Relaxed structures: C2/c Cu6Sn5(100) on P63/m Ti3Se4(10-10)

1 cell of Cu6Sn5(100) on 2 of Ti3Se4(10-10), with [010] along [0001]; the film is strained by +0.3% and −1.4% in the plane and +0.6% along its normal. The learned potential PET-MAD placed the film on the substrate, for up to three pairs of terminations. DFT then relaxed up to 6 Å on each side of the interface, with the rest of the substrate held and the rest of the film rigid, and the same atoms of each slab alone.

The interface (36 Cu, 32 Se, 30 Sn and 24 Ti atoms), relaxed in r2SCAN+rVV10:
122
Lattice="7.136 0 0 0 9.8573 0 0 0 46.08" pbc="T T F"
Se 0.892 1.861 7.024
Se 4.46 1.861 7.024
Se 2.675 4.933 7.067
Se 6.243 4.933 7.067
Se 2.674 8.451 7.428
Se 6.242 8.451 7.428
Ti 0.891 6.661 7.789
Ti 4.459 6.661 7.789
Ti 2.674 0.998 8.572
Ti 6.242 0.998 8.572
Ti 0.89 3.801 8.653
Ti 4.458 3.801 8.653
Ti 2.676 7.875 9.949
Ti 6.244 7.875 9.949
Se 0.89 9.776 10.117
Se 4.458 9.776 10.117
Se 0.89 6.035 10.159
Se 4.458 6.035 10.159
Se 2.673 2.919 10.266
Se 6.241 2.919 10.266
Ti 2.676 0.756 11.821
Ti 6.244 0.756 11.821
Se 2.676 8.146 12.522
Se 6.244 8.146 12.522
Se 0.892 1.712 13.358
Se 4.46 1.712 13.358
Ti 0.892 9.101 14.06
Ti 4.46 9.101 14.06
Se 0.892 6.899 15.517
Se 4.46 6.899 15.517
Se 2.676 0 15.786
Se 6.244 0 15.786
Se 2.676 3.682 15.935
Se 6.244 3.682 15.935
Ti 0.892 1.873 15.994
Ti 4.46 1.873 15.994
Ti 2.68 6.044 17.109
Ti 6.239 6.044 17.108
Ti 0.895 8.749 17.286
Ti 4.461 8.758 17.279
Ti 2.642 3.07 18.425
Ti 6.272 3.077 18.428
Se 0.89 1.241 18.477
Se 4.456 1.271 18.487
Se 0.893 4.938 18.612
Se 4.458 4.906 18.609
Se 2.684 7.889 18.87
Se 6.232 7.894 18.87
Ti 2.686 5.711 20.301
Ti 6.228 5.726 20.303
Se 6.349 3.292 21.128
Se 2.561 3.311 21.188
Se 0.92 6.868 21.686
Se 4.466 6.686 21.793
Ti 4.515 4.203 22.479
Ti 0.752 4.586 22.762
Sn 0.834 0.422 23.721
Cu 2.309 2.632 23.676
Cu 1.547 7.641 23.875
Sn 3.059 5.389 24.334
Sn 4.719 2.039 24.49
Sn 6.341 6.989 24.702
Cu 5.625 4.516 24.841
Cu 5.696 9.512 24.934
Sn 3.13 8.808 25.564
Sn 0.819 3.676 25.728
Cu 2.222 1.468 25.934
Cu 1.767 6.552 26.158
Cu 4.411 0.787 27.008
Sn 7.027 0.755 26.974
Cu 5.547 3.164 26.969
Cu 6.698 5.647 27.037
Cu 5.418 8.144 27.021
Sn 4.117 5.611 27.12
Cu 2.183 0.116 28.119
Cu 1.75 5.037 28.15
Sn 3.122 2.758 28.158
Sn 0.739 7.74 28.203
Cu 5.558 1.837 29.102
Cu 5.51 6.764 29.104
Sn 6.629 4.276 29.321
Sn 4.439 9.203 29.321
Sn 0.87 1.357 30.124
Sn 3.06 6.286 30.123
Cu 1.942 3.795 30.341
Cu 1.989 8.726 30.341
Cu 5.71 0.571 31.334
Sn 4.392 2.874 31.273
Cu 5.358 5.498 31.334
Sn 6.676 7.803 31.273
Cu 1.966 2.408 32.444
Sn 0.549 4.869 32.443
Cu 3.131 4.87 32.443
Cu 1.967 7.334 32.444
Cu 0.8 9.798 32.444
Sn 3.382 9.798 32.443
Sn 6.676 1.936 33.616
Cu 5.359 4.243 33.554
Sn 4.391 6.865 33.617
Cu 5.707 9.172 33.554
Cu 1.943 1.039 34.529
Cu 1.988 5.968 34.529
Sn 3.083 3.441 34.776
Sn 0.848 8.37 34.778
Sn 4.379 0.547 35.506
Sn 6.69 5.477 35.505
Cu 5.519 2.995 35.77
Cu 5.546 7.923 35.77
Cu 1.837 4.661 36.686
Cu 2.097 9.59 36.687
Sn 0.747 1.958 36.808
Sn 3.185 6.887 36.805
Cu 5.381 1.514 37.806
Cu 6.744 4.112 37.804
Cu 5.691 6.443 37.807
Cu 4.324 9.037 37.801
Sn 4.201 4.004 38.004
Sn 6.866 8.935 38.006
Cu 1.827 3.348 38.774
Cu 2.105 8.278 38.773
Sn 2.932 1.002 39.093
Sn 1.006 5.93 39.092

The strained slab of C2/c Cu6Sn5(100) alone (36 Cu and 30 Sn atoms), relaxed in r2SCAN+rVV10:
66
Lattice="7.136 0 0 0 9.8573 0 0 0 28.8" pbc="T T F"
Sn 0.951 0.465 6.761
Sn 3.004 5.393 6.76
Cu 2.285 2.808 6.87
Cu 1.67 7.737 6.87
Sn 4.69 2.085 7.452
Sn 6.402 7.014 7.452
Cu 5.405 4.622 7.905
Cu 5.686 9.551 7.905
Sn 0.793 3.838 8.652
Sn 3.163 8.766 8.652
Cu 2.219 1.507 8.97
Cu 1.736 6.436 8.97
Sn 7.027 0.771 9.916
Cu 5.57 3.175 9.906
Sn 4.065 5.7 9.916
Cu 5.522 8.104 9.907
Cu 4.422 0.814 9.978
Cu 6.67 5.743 9.977
Cu 2.186 0.154 11.085
Sn 3.131 2.811 11.105
Cu 1.77 5.082 11.085
Sn 0.825 7.74 11.105
Cu 5.57 1.871 12.027
Cu 5.522 6.798 12.028
Sn 6.641 4.31 12.245
Sn 4.451 9.236 12.246
Sn 0.882 1.391 13.049
Sn 3.072 6.32 13.047
Cu 1.954 3.829 13.266
Cu 2.001 8.759 13.265
Sn 4.404 2.908 14.197
Sn 6.688 7.837 14.198
Cu 5.722 0.605 14.259
Cu 5.37 5.532 14.258
Cu 1.978 2.441 15.369
Sn 0.561 4.903 15.367
Cu 3.143 4.904 15.368
Cu 1.979 7.368 15.368
Cu 0.812 9.832 15.368
Sn 3.394 9.832 15.367
Sn 6.688 1.97 16.541
Cu 5.371 4.276 16.478
Sn 4.403 6.899 16.541
Cu 5.72 9.206 16.479
Cu 1.955 1.072 17.454
Cu 2 6.001 17.453
Sn 3.095 3.475 17.701
Sn 0.86 8.404 17.702
Sn 4.391 0.581 18.431
Sn 6.702 5.511 18.429
Cu 5.531 3.029 18.695
Cu 5.558 7.957 18.695
Cu 1.849 4.695 19.611
Cu 2.109 9.624 19.612
Sn 0.759 1.992 19.732
Sn 3.197 6.921 19.73
Cu 5.393 1.548 20.731
Cu 6.755 4.145 20.729
Cu 5.702 6.477 20.732
Cu 4.336 9.071 20.726
Sn 4.213 4.038 20.928
Sn 6.878 8.969 20.931
Cu 1.839 3.382 21.699
Cu 2.117 8.311 21.698
Sn 2.944 1.035 22.018
Sn 1.018 5.963 22.016

The interface (36 Cu, 32 Se, 30 Sn and 24 Ti atoms), relaxed in r2SCAN+rVV10:
122
Lattice="7.136 0 0 0 9.8573 0 0 0 46.08" pbc="T T F"
Se 0.892 1.861 7.039
Se 4.46 1.861 7.039
Se 2.675 4.933 7.082
Se 6.243 4.933 7.082
Se 2.674 8.451 7.442
Se 6.242 8.451 7.442
Ti 0.891 6.661 7.804
Ti 4.459 6.661 7.804
Ti 2.674 0.998 8.586
Ti 6.242 0.998 8.586
Ti 0.89 3.801 8.668
Ti 4.458 3.801 8.668
Ti 2.676 7.875 9.964
Ti 6.244 7.875 9.964
Se 0.89 9.776 10.132
Se 4.458 9.776 10.132
Se 0.89 6.035 10.174
Se 4.458 6.035 10.174
Se 2.673 2.919 10.28
Se 6.241 2.919 10.28
Ti 2.676 0.756 11.836
Ti 6.244 0.756 11.836
Se 2.676 8.146 12.537
Se 6.244 8.146 12.537
Se 0.892 1.712 13.373
Se 4.46 1.712 13.373
Ti 0.892 9.101 14.075
Ti 4.46 9.101 14.075
Se 0.892 6.899 15.532
Se 4.46 6.899 15.532
Se 2.676 0 15.801
Se 6.244 0 15.801
Ti 0.892 1.873 16.009
Ti 4.46 1.873 16.009
Se 2.676 3.682 15.95
Se 6.244 3.682 15.95
Ti 2.673 6.048 17.123
Ti 6.241 6.046 17.126
Ti 0.895 8.752 17.307
Ti 4.457 8.758 17.296
Ti 2.663 3.079 18.442
Ti 6.245 3.083 18.425
Se 0.887 1.256 18.491
Se 4.455 1.265 18.49
Se 0.892 4.943 18.644
Se 4.449 4.929 18.629
Se 2.687 7.889 18.902
Se 6.233 7.893 18.893
Ti 6.202 5.726 20.346
Ti 2.703 5.729 20.361
Se 6.247 3.264 21.074
Se 2.623 3.282 21.164
Se 0.876 6.852 21.773
Se 4.482 6.643 21.911
Ti 0.795 4.473 22.519
Ti 4.482 4.189 22.602
Sn 0.528 0.261 23.83
Cu 1.844 2.571 24.11
Cu 1.272 7.505 24.059
Sn 2.703 5.298 24.404
Sn 6.489 3.212 24.663
Sn 3.72 8.296 24.751
Cu 5.249 0.785 25.099
Cu 5.186 5.662 25.062
Cu 4.008 3.153 25.178
Cu 6.255 8.27 25.162
Sn 2.727 1.134 26.171
Sn 0.322 6.144 26.24
Cu 1.366 8.748 26.225
Cu 1.622 3.761 26.3
Cu 5.007 7.119 27.128
Cu 5.108 2.16 27.199
Sn 3.97 4.633 27.437
Sn 6.212 9.576 27.46
Sn 0.395 2.572 28.212
Sn 2.616 7.539 28.177
Cu 1.55 0.188 28.408
Cu 1.496 5.107 28.425
Sn 3.932 1.077 29.338
Sn 6.216 6.006 29.339
Cu 5.25 3.381 29.4
Cu 4.898 8.31 29.399
Cu 1.506 1.544 30.51
Cu 0.34 4.011 30.509
Sn 2.922 4.011 30.509
Cu 1.507 6.475 30.509
Sn 0.089 8.94 30.509
Cu 2.671 8.939 30.509
Cu 5.248 4.637 31.62
Cu 4.899 9.566 31.619
Sn 6.216 2.015 31.682
Sn 3.932 6.944 31.682
Cu 1.53 2.935 32.612
Cu 1.482 7.865 32.613
Sn 2.601 0.496 32.83
Sn 0.411 5.426 32.83
Sn 3.978 3.415 33.634
Sn 6.168 8.343 33.632
Cu 5.097 5.903 33.85
Cu 5.05 0.977 33.85
Sn 0.333 1.948 34.793
Cu 1.724 4.215 34.789
Sn 2.682 6.877 34.792
Cu 1.287 9.144 34.787
Cu 3.974 4.854 35.906
Cu 6.175 9.783 35.906
Cu 5.019 2.323 35.958
Sn 6.573 4.819 36.011
Cu 5.128 7.252 35.958
Sn 3.576 9.749 36.009
Cu 1.238 0.612 36.932
Cu 1.775 5.541 36.932
Sn 2.682 2.967 37.249
Sn 0.332 7.893 37.244
Cu 5.207 3.719 38.001
Cu 4.941 8.649 37.999
Sn 5.885 1.202 38.375
Sn 4.258 6.129 38.376
Cu 1.167 1.906 39.02
Cu 1.84 6.834 39.021
Sn 0.441 4.49 39.095
Sn 2.57 9.42 39.092

The strained slab of C2/c Cu6Sn5(100) alone (36 Cu and 30 Sn atoms), relaxed in r2SCAN+rVV10:
66
Lattice="7.136 0 0 0 9.8573 0 0 0 28.8" pbc="T T F"
Sn 0.615 0.158 6.777
Sn 2.373 5.087 6.777
Cu 1.599 2.543 7.136
Cu 1.389 7.471 7.137
Sn 6.382 3.309 7.769
Sn 3.742 8.238 7.769
Cu 5.216 0.758 8.09
Cu 3.841 3.357 8.076
Cu 4.907 5.687 8.09
Cu 6.282 8.286 8.076
Sn 2.713 1.21 9.106
Sn 0.274 6.138 9.106
Cu 1.611 3.876 9.219
Cu 1.377 8.805 9.218
Cu 5.085 2.257 10.091
Cu 5.039 7.185 10.091
Sn 3.908 4.709 10.394
Sn 6.215 9.638 10.394
Sn 0.374 2.661 11.114
Sn 2.613 7.59 11.113
Cu 1.531 0.267 11.356
Cu 1.456 5.196 11.356
Sn 3.919 1.158 12.265
Cu 5.238 3.461 12.327
Sn 6.204 6.086 12.266
Cu 4.885 8.391 12.326
Cu 1.494 1.624 13.437
Cu 0.327 4.091 13.436
Sn 2.909 4.091 13.435
Cu 1.494 6.555 13.436
Sn 0.076 9.02 13.435
Cu 2.659 9.019 13.435
Cu 5.235 4.717 14.547
Cu 4.886 9.646 14.546
Sn 6.203 2.096 14.609
Sn 3.919 7.024 14.609
Cu 1.517 3.016 15.538
Cu 1.47 7.945 15.54
Sn 2.589 0.577 15.757
Sn 0.399 5.507 15.757
Sn 3.966 3.495 16.56
Sn 6.156 8.423 16.559
Cu 5.037 1.057 16.777
Cu 5.085 5.984 16.777
Sn 0.321 2.028 17.72
Cu 1.712 4.295 17.716
Sn 2.67 6.957 17.719
Cu 1.274 9.224 17.714
Cu 6.162 0.006 18.832
Cu 3.961 4.934 18.833
Cu 5.006 2.403 18.885
Sn 6.561 4.899 18.938
Cu 5.115 7.332 18.884
Sn 3.563 9.829 18.936
Cu 1.225 0.693 19.859
Cu 1.763 5.622 19.859
Sn 2.67 3.048 20.176
Sn 0.32 7.974 20.171
Cu 5.194 3.8 20.928
Cu 4.928 8.729 20.926
Sn 5.873 1.282 21.301
Sn 4.245 6.21 21.303
Cu 1.155 1.987 21.946
Cu 1.827 6.915 21.948
Sn 0.428 4.571 22.021
Sn 2.558 9.501 22.018

The interface (36 Cu, 32 Se, 30 Sn and 24 Ti atoms), relaxed in r2SCAN+rVV10:
122
Lattice="7.136 0 0 0 9.8573 0 0 0 46.08" pbc="T T F"
Se 0.892 1.861 6.947
Se 4.46 1.861 6.947
Se 2.675 4.933 6.991
Se 6.243 4.933 6.991
Se 2.674 8.451 7.351
Se 6.242 8.451 7.351
Ti 0.891 6.661 7.713
Ti 4.459 6.661 7.713
Ti 2.674 0.998 8.495
Ti 6.242 0.998 8.495
Ti 0.89 3.801 8.577
Ti 4.458 3.801 8.577
Ti 2.676 7.875 9.872
Ti 6.244 7.875 9.872
Se 0.89 9.776 10.041
Se 4.458 9.776 10.041
Se 0.89 6.035 10.082
Se 4.458 6.035 10.082
Se 2.673 2.919 10.189
Se 6.241 2.919 10.189
Ti 2.676 0.756 11.744
Ti 6.244 0.756 11.744
Se 2.676 8.146 12.445
Se 6.244 8.146 12.445
Se 0.892 1.712 13.282
Se 4.46 1.712 13.282
Ti 0.892 9.101 13.983
Ti 4.46 9.101 13.983
Se 0.892 6.899 15.44
Se 4.46 6.899 15.44
Se 2.676 0 15.709
Se 6.244 0 15.709
Ti 0.892 1.873 15.918
Ti 4.46 1.873 15.918
Se 2.676 3.682 15.859
Se 6.244 3.682 15.859
Ti 2.668 6.047 17.048
Ti 6.258 6.046 17.037
Ti 0.884 8.745 17.223
Ti 4.47 8.749 17.211
Ti 2.698 3.08 18.327
Ti 6.241 3.072 18.34
Se 0.904 1.261 18.395
Se 4.465 1.25 18.395
Se 4.478 4.938 18.535
Se 0.891 4.923 18.561
Se 2.688 7.9 18.818
Se 6.237 7.865 18.827
Ti 2.723 5.727 20.212
Ti 6.206 5.653 20.332
Se 6.25 3.173 20.999
Se 2.771 3.276 20.989
Se 0.894 6.679 21.7
Se 4.417 6.683 21.893
Ti 0.901 4.156 22.42
Ti 4.571 4.245 22.523
Sn 4.206 0.766 23.706
Cu 3.633 8.035 23.933
Cu 2.923 3.011 24.041
Sn 2.268 5.727 24.113
Sn 0.476 2.225 24.529
Cu 6.917 4.765 24.852
Sn 5.952 7.181 24.899
Cu 6.485 9.842 25.033
Sn 1.805 9.183 25.635
Sn 4.564 4.116 25.832
Cu 3.094 1.704 26.121
Cu 4.385 9.095 26.127
Cu 1.911 3.994 26.195
Cu 3.303 6.796 26.164
Cu 6.831 3.536 27.134
Sn 5.55 1.266 27.247
Sn 0.796 6.166 27.204
Cu 6.678 8.513 27.19
Cu 3.117 0.272 28.137
Cu 3.239 5.212 28.096
Sn 2.063 2.724 28.431
Sn 4.317 7.698 28.405
Sn 5.662 4.783 29.152
Sn 0.717 9.712 29.151
Cu 6.781 2.294 29.369
Cu 6.734 7.221 29.369
Sn 4.332 1.371 30.301
Sn 2.048 6.299 30.301
Cu 3.366 3.996 30.362
Cu 3.014 8.924 30.362
Cu 6.759 0.902 31.472
Sn 1.038 3.366 31.471
Cu 5.592 3.366 31.472
Cu 6.758 5.833 31.472
Cu 0.787 8.296 31.471
Sn 5.341 8.294 31.471
Sn 2.048 0.433 32.645
Cu 3.364 2.74 32.582
Sn 4.332 5.362 32.644
Cu 3.015 7.668 32.582
Cu 6.782 4.442 33.574
Cu 6.734 9.369 33.575
Sn 5.663 1.95 33.793
Sn 0.717 6.881 33.792
Sn 2.071 3.975 34.568
Sn 4.31 8.904 34.566
Cu 3.252 1.508 34.783
Cu 3.127 6.437 34.783
Sn 0.835 0.494 35.747
Sn 5.55 5.422 35.748
Cu 6.897 3.169 35.801
Cu 6.618 8.1 35.8
Cu 3.303 0.086 36.825
Cu 2.041 2.568 36.792
Cu 3.077 5.017 36.822
Cu 4.34 7.496 36.792
Sn 4.65 2.45 37.155
Sn 1.732 7.383 37.154
Cu 7.092 1.809 37.937
Cu 6.429 6.739 37.935
Sn 0.553 4.467 38.219
Sn 5.828 9.395 38.221
Cu 3.009 3.642 38.865
Cu 3.375 8.569 38.868
Sn 2.299 1.101 39.182
Sn 4.087 6.026 39.18

The strained slab of C2/c Cu6Sn5(100) alone (36 Cu and 30 Sn atoms), relaxed in r2SCAN+rVV10:
66
Lattice="7.136 0 0 0 9.8573 0 0 0 28.8" pbc="T T F"
Sn 4.021 0.669 6.689
Sn 2.422 5.597 6.689
Cu 3.039 3.058 7.022
Cu 3.401 7.987 7.022
Sn 0.601 2.253 7.593
Sn 5.84 7.182 7.592
Cu 6.455 0.001 7.978
Cu 7.122 4.93 7.979
Sn 4.676 4.221 8.728
Sn 1.765 9.15 8.729
Cu 3.115 1.707 9.072
Cu 2.062 4.139 9.095
Cu 3.328 6.635 9.072
Cu 4.38 9.069 9.095
Cu 6.925 3.52 10.07
Cu 6.651 8.448 10.07
Sn 5.571 1.276 10.161
Sn 0.871 6.205 10.161
Cu 3.145 0.287 11.092
Cu 3.296 5.216 11.091
Sn 2.099 2.754 11.33
Sn 4.343 7.682 11.33
Sn 5.693 4.769 12.079
Sn 0.747 9.698 12.077
Cu 6.812 2.28 12.295
Cu 6.765 7.207 12.296
Sn 4.363 1.358 13.228
Sn 2.079 6.286 13.227
Cu 3.397 3.983 13.289
Cu 3.045 8.91 13.288
Cu 6.79 0.888 14.398
Sn 1.069 3.353 14.397
Cu 5.622 3.353 14.398
Cu 6.789 5.819 14.399
Cu 0.818 8.282 14.398
Sn 5.372 8.281 14.397
Cu 3.394 2.727 15.509
Cu 3.046 7.655 15.508
Sn 2.078 0.419 15.571
Sn 4.363 5.348 15.571
Cu 6.813 4.428 16.501
Cu 6.765 9.356 16.502
Sn 5.694 1.937 16.719
Sn 0.748 6.867 16.719
Sn 2.101 3.961 17.494
Sn 4.34 8.89 17.492
Cu 3.283 1.494 17.71
Cu 3.157 6.423 17.71
Sn 0.865 0.48 18.673
Cu 6.928 3.155 18.728
Sn 5.58 5.408 18.674
Cu 6.648 8.086 18.727
Cu 2.072 2.554 19.718
Cu 3.108 5.003 19.749
Cu 4.37 7.482 19.718
Cu 3.333 0.072 19.751
Sn 4.681 2.437 20.082
Sn 1.762 7.37 20.08
Cu 7.122 1.795 20.863
Cu 6.46 6.725 20.861
Sn 0.583 4.453 21.146
Sn 5.859 9.381 21.147
Cu 3.039 3.628 21.792
Cu 3.405 8.555 21.794
Sn 2.33 1.087 22.108
Sn 4.118 6.013 22.107
